Relaxed surfaces of Hf2Zr3N4 (C2/m)

Miller indices refer to the conventional cell with roughly a = 10.7 Å, b = 3.2 Å, c = 7.9 Å, beta = 119.5°. A slab's termination, or an adsorbate's site, needn't be the most stable one. Unless it was free, the lattice is the bulk crystal's, which may come from another functional.

A (31-2) slab (10 Hf, 20 N and 15 Zr atoms), relaxed in r2SCAN:
45
Lattice="7.244 0 0 0.0059 7.202 0 0 0 24.2058" pbc="T T F"
N 5.086 6.543 7.401
N 2.208 0.78 7.49
N 3.598 3.551 7.496
Zr 5.757 4.413 7.545
N 0.749 5.001 7.491
Hf 4.28 1.398 7.636
Zr 0.048 7.095 7.636
Hf 1.532 2.94 7.662
Zr 2.939 5.75 7.661
Zr 2.183 0.709 9.846
N 4.329 1.435 9.752
N 1.529 2.912 9.795
Hf 0.744 5.041 9.845
Zr 5.112 6.459 9.775
N 0.065 7.17 9.847
Zr 6.52 2.114 9.854
Hf 3.661 3.605 9.856
N 2.861 5.71 9.854
Zr 4.376 1.475 12.028
N 2.15 0.656 12.126
N 6.588 2.111 12.123
Zr 1.478 2.86 12.103
N 3.612 3.609 12.083
N 0.807 5.064 12.08
Hf 2.915 5.727 12.113
Hf 0.047 7.195 12.093
Zr 5.825 4.245 12.177
Hf 6.54 2.115 14.35
N 0.096 0.01 14.352
Hf 2.213 0.679 14.361
N 1.428 2.809 14.411
Zr 3.68 3.606 14.352
Zr 0.774 5.011 14.36
N 2.898 5.753 14.359
Zr 5.094 6.463 14.431
N 5.872 4.285 14.453
Hf 1.425 2.78 16.543
Zr 0.024 7.172 16.545
Hf 5.92 4.322 16.569
Zr 2.914 5.827 16.57
N 2.208 0.72 16.715
Zr 4.443 1.307 16.661
N 6.603 2.169 16.709
N 0.748 4.94 16.716
N 5.12 6.38 16.805

A (101) slab (10 Hf, 20 N and 15 Zr atoms), relaxed in r2SCAN:
45
Lattice="3.2153 0 0 0 16.1429 0 0 0 24.2796" pbc="T T F"
N 0 3.185 7.426
N 0 0.025 7.45
N 0 9.797 7.498
Hf 1.608 1.612 7.648
Zr 1.608 4.687 7.632
N 0 12.932 7.604
Zr 1.608 8.206 7.651
Hf 1.608 11.341 7.696
Zr 1.608 14.623 7.681
N 1.608 4.903 9.85
Hf 0 6.446 9.846
N 1.608 11.375 9.779
N 1.608 14.526 9.838
Zr 0 3.295 9.861
N 1.608 8.068 9.853
Zr 0 9.725 9.881
Hf 0 12.984 9.884
Zr 0 16.138 9.879
Hf 1.608 8.086 12.025
N 0 0.123 12.131
Zr 1.608 4.879 12.14
N 0 6.527 12.081
N 0 9.636 12.148
Zr 1.608 11.272 12.12
N 0 3.232 12.199
Zr 1.608 14.63 12.159
Hf 1.608 1.673 12.255
Zr 0 0.034 14.399
N 1.608 1.691 14.426
Hf 0 3.313 14.433
N 1.608 4.855 14.43
Zr 0 6.464 14.418
Zr 0 9.764 14.4
N 1.608 11.375 14.442
Hf 0 12.917 14.396
N 1.608 14.527 14.5
Zr 1.608 1.553 16.629
Zr 1.608 5.072 16.647
Hf 1.608 8.147 16.631
Zr 1.608 11.279 16.599
Hf 1.608 14.561 16.584
N 0 12.97 16.675
N 0 9.734 16.83
N 0 16.105 16.782
N 0 6.574 16.853

A (201) slab (8 Hf, 16 N and 12 Zr atoms), relaxed in r2SCAN:
36
Lattice="3.2153 0 0 1.6076 11.5387 0 0 0 27.1391" pbc="T T F"
Zr 3.215 1.154 7.654
N 3.215 11.199 7.715
Hf 1.608 9.736 8.27
N 3.215 8.158 8.374
Zr 1.608 6.697 8.88
N 3.215 5.044 9.126
Hf 1.608 3.518 9.366
N 3.215 1.953 9.673
Zr 1.608 0.331 10.063
Zr 3.215 8.585 10.75
N 1.608 7.003 11.017
Hf 3.215 5.482 11.353
N 1.608 3.905 11.519
Zr 3.215 2.34 11.927
N 1.608 0.719 12.335
Hf 1.608 10.691 12.687
N 3.215 9.191 12.949
Zr 1.608 7.595 13.247
Zr 1.608 4.295 13.892
N 3.215 2.699 14.19
Hf 1.608 1.199 14.452
N 1.608 11.17 14.804
Zr 3.215 9.55 15.212
N 1.608 7.985 15.62
Hf 3.215 6.408 15.786
N 1.608 4.886 16.122
Zr 3.215 3.305 16.389
Zr 3.215 0.02 17.076
N 3.215 9.936 17.466
Hf 1.608 8.372 17.773
N 3.215 6.846 18.013
Zr 1.608 5.193 18.26
N 3.215 3.732 18.766
Hf 1.608 2.154 18.869
N 3.215 0.691 19.425
Zr 3.215 10.736 19.485

A (001) slab (4 Hf, 8 N and 6 Zr atoms), relaxed in r2SCAN:
18
Lattice="3.2153 0 0 -1.6076 5.3487 0 0 0 27.3922" pbc="T T F"
Zr 0 2.937 7.694
N 1.608 4.391 8.174
Hf 1.608 0.387 8.859
N 0 1.894 9.568
Zr 1.608 3.399 10.318
N 0 4.929 10.908
Hf 0 1.009 11.573
N 1.608 2.361 12.34
Zr 0 3.847 12.961
Zr 1.608 1.502 14.431
N 0 2.987 15.052
Hf 1.608 4.34 15.82
N 1.608 0.419 16.485
Zr 0 1.95 17.075
N 1.608 3.454 17.824
Hf 0 4.962 18.533
N 0 0.958 19.218
Zr 1.608 2.412 19.698

A (31-3) slab (12 Hf, 24 N and 18 Zr atoms), relaxed in r2SCAN:
54
Lattice="7.202 0 0 2.1472 8.2789 0 0 0 26.4666" pbc="T T F"
Zr 4.435 2.274 7.587
N 6.471 2.855 7.737
Hf 1.294 3.446 7.979
N 3.55 4.163 8.037
Zr 5.743 4.863 8.447
N 7.952 5.48 8.416
Hf 2.872 6.081 8.733
N 4.932 6.909 8.716
Zr 7.078 7.499 8.983
Zr 2.257 0.612 9.41
N 4.35 1.41 9.602
Hf 6.449 2.079 9.853
N 1.37 2.852 9.986
Zr 3.588 3.467 10.273
N 5.794 4.117 10.49
Hf 7.891 4.898 10.705
N 2.844 5.567 10.78
Zr 5.023 6.294 11.037
Zr 2.18 7.673 11.46
N 2.199 0.115 11.66
Hf 4.312 0.815 11.808
N 6.451 1.508 12.065
Zr 1.439 2.162 12.191
N 3.636 2.806 12.484
Hf 5.783 3.535 12.647
N 7.897 4.22 12.817
Zr 2.831 4.96 12.953
Zr 7.255 6.339 13.514
N 2.189 7.079 13.65
Hf 4.303 7.765 13.82
N 4.303 0.214 13.983
Zr 6.499 0.859 14.275
N 1.488 1.512 14.402
Hf 3.627 2.205 14.659
N 5.74 2.906 14.807
Zr 7.906 3.627 15.007
Zr 5.063 5.006 15.43
N 7.241 5.733 15.687
Hf 2.195 6.402 15.762
N 4.292 7.182 15.977
Zr 6.498 7.832 16.194
N 6.569 0.168 16.48
Hf 1.49 0.941 16.614
N 3.588 1.61 16.864
Zr 5.681 2.408 17.057
Zr 3.008 3.8 17.483
Hf 7.214 5.218 17.734
N 5.154 4.39 17.751
Zr 4.343 6.436 18.02
N 2.134 5.819 18.051
N 6.536 7.137 18.43
Hf 8.792 7.853 18.487
N 1.468 0.165 18.729
Zr 3.504 0.746 18.879

A (51-3) slab (12 Hf, 24 N and 18 Zr atoms), relaxed in r2SCAN:
54
Lattice="7.244 0 0 -0.7076 9.6291 0 0 0 24.8562" pbc="T T F"
Hf 4.324 8.643 7.6
N 2.308 8.049 7.705
N 5.108 6.756 7.869
Zr 0.161 7.402 7.946
N 0.743 5.35 8.334
Zr 2.971 6.04 8.342
Zr 5.785 4.771 8.524
N 3.614 3.94 8.655
Hf 1.517 3.407 8.99
N 2.208 1.317 9.342
Hf 4.269 1.978 9.259
Zr 0.039 0.514 9.507
N 4.353 9.485 9.532
Zr 2.191 8.825 9.82
N 0.082 8.059 10.038
Zr 5.119 7.328 10.192
N 2.871 6.633 10.437
Hf 0.77 5.991 10.588
N 1.541 3.892 11.025
Hf 3.688 4.577 10.971
N 4.31 2.457 11.333
Zr 6.519 3.131 11.305
Zr 2.18 1.756 11.63
N 0.044 1.027 11.709
Zr 5.083 0.371 11.787
N 2.164 9.249 12.08
Hf 0.06 8.606 12.209
Hf 2.903 7.184 12.647
N 0.799 6.54 12.776
N 3.626 5.133 13.147
Zr 5.831 5.79 13.069
Zr 1.49 4.404 13.226
N 6.604 3.703 13.524
Zr 4.396 3.03 13.552
N 2.129 2.269 13.831
Hf -0.018 1.584 13.885
Hf 2.9 0.169 14.268
N 0.091 9.157 14.419
Zr 5.087 8.462 14.664
N 2.88 7.73 14.818
Zr 0.772 6.965 15.036
Zr 3.631 5.647 15.349
N 5.853 6.304 15.324
N 1.462 4.844 15.514
Hf 6.645 4.182 15.597
Hf 2.153 2.754 15.866
N 0.056 2.221 16.201
Zr 5.13 1.389 16.332
Zr 0.699 0.12 16.514
N 2.928 0.81 16.522
Zr 2.802 8.388 16.91
N 5.099 9.033 16.987
N 0.655 7.74 17.152
Hf 5.883 7.147 17.256

A (31-1) slab (10 Hf, 20 N and 15 Zr atoms), relaxed in r2SCAN:
45
Lattice="7.244 0 0 2.1466 6.8747 0 0 0 26.5369" pbc="T T F"
Zr 7.69 4.552 7.55
N 7.707 6.654 7.727
Hf 5.663 1.895 8.123
N 5.664 4.227 8.209
Zr 5.709 6.501 8.65
N 3.634 1.918 8.725
Hf 3.665 4.167 9.007
N 3.58 6.388 9.228
Zr 1.472 1.739 9.417
Zr 8.68 6.292 9.755
N 6.446 1.741 10.07
Hf 6.497 4.006 10.409
N 6.408 6.247 10.689
Zr 4.309 1.651 10.922
N 4.353 3.944 11.064
Hf 4.301 6.186 11.419
N 2.166 1.536 11.601
Zr 2.133 3.769 11.898
Zr 7.215 1.546 12.207
N 7.182 3.798 12.513
Hf 7.205 6.011 12.784
N 5 1.375 13.064
Zr 5.046 3.678 13.268
N 5.092 5.98 13.472
Hf 2.888 1.344 13.753
N 2.911 3.558 14.024
Zr 2.878 5.809 14.33
Zr 7.959 3.586 14.639
N 7.927 5.819 14.936
Hf 5.791 1.17 15.118
N 5.74 3.412 15.473
Zr 5.783 5.704 15.615
N 3.684 1.108 15.848
Hf 3.595 3.35 16.128
N 3.646 5.615 16.467
Zr 1.412 1.063 16.782
Zr 8.621 5.616 17.12
N 6.512 0.968 17.309
Hf 6.427 3.189 17.529
N 6.458 5.438 17.812
Zr 4.383 0.854 17.887
N 4.428 3.129 18.328
Hf 4.429 5.46 18.414
N 2.385 0.702 18.809
Zr 2.402 2.804 18.987

A (31-4) slab (14 Hf, 28 N and 21 Zr atoms), relaxed in r2SCAN:
63
Lattice="7.202 0 0 -2.9017 9.7985 0 0 0 27.7083" pbc="T T F"
Zr -0.689 4.306 7.698
N 1.403 4.762 7.926
Hf 3.415 5.331 8.26
N -1.517 6.053 8.477
Zr 0.679 6.633 9.008
N 2.885 7.248 9.106
Zr 4.421 2.43 9.21
N -0.717 3.079 9.474
Hf -2.189 7.785 9.532
N -0.128 8.585 9.696
Hf 1.378 3.624 9.832
Zr 2.007 9.112 10.047
N 3.54 4.347 10.136
Zr -1.462 4.965 10.578
Zr 2.244 0.599 10.782
N 0.754 5.483 10.862
N 4.367 1.291 11.153
Hf 2.842 6.189 11.227
Hf 6.47 1.959 11.447
N 4.968 6.893 11.462
N 1.388 2.605 11.838
Zr -0.04 7.494 11.84
Zr 3.588 3.199 12.119
N 5.788 3.774 12.534
Zr 4.344 8.776 12.553
Hf 0.722 4.466 12.851
N -0.698 9.428 12.875
Hf 4.306 0.281 13.166
N 2.849 5.107 13.162
Zr 5 5.785 13.441
N 6.45 0.915 13.525
Zr 1.445 1.514 13.854
N 3.642 2.113 14.183
Zr 2.19 7.041 14.267
Hf 5.786 2.747 14.542
N 4.341 7.719 14.547
N 0.687 3.398 14.834
Hf -0.734 8.36 14.857
Zr 2.846 4.05 15.155
N 1.402 9.052 15.174
Zr 3.602 9.627 15.59
N 1.502 0.423 15.871
Zr 0.028 5.332 15.868
N 2.222 5.933 16.247
Hf 3.622 1.069 16.261
Hf 4.348 6.637 16.481
N 5.725 1.737 16.556
N -0.766 7.343 16.847
Zr 0.645 2.428 16.927
Zr 1.45 7.861 17.13
N 3.65 8.479 17.573
Zr 5.184 3.715 17.661
Hf -1.389 9.202 17.876
N 0.116 4.242 18.013
Hf 2.177 5.041 18.176
N 0.705 9.747 18.235
Zr 5.671 0.598 18.498
N 4.305 5.578 18.602
Zr -0.69 6.193 18.7
N 1.505 6.773 19.232
Hf 3.775 7.495 19.449
N -1.415 8.064 19.783
Zr 0.677 8.52 20.011
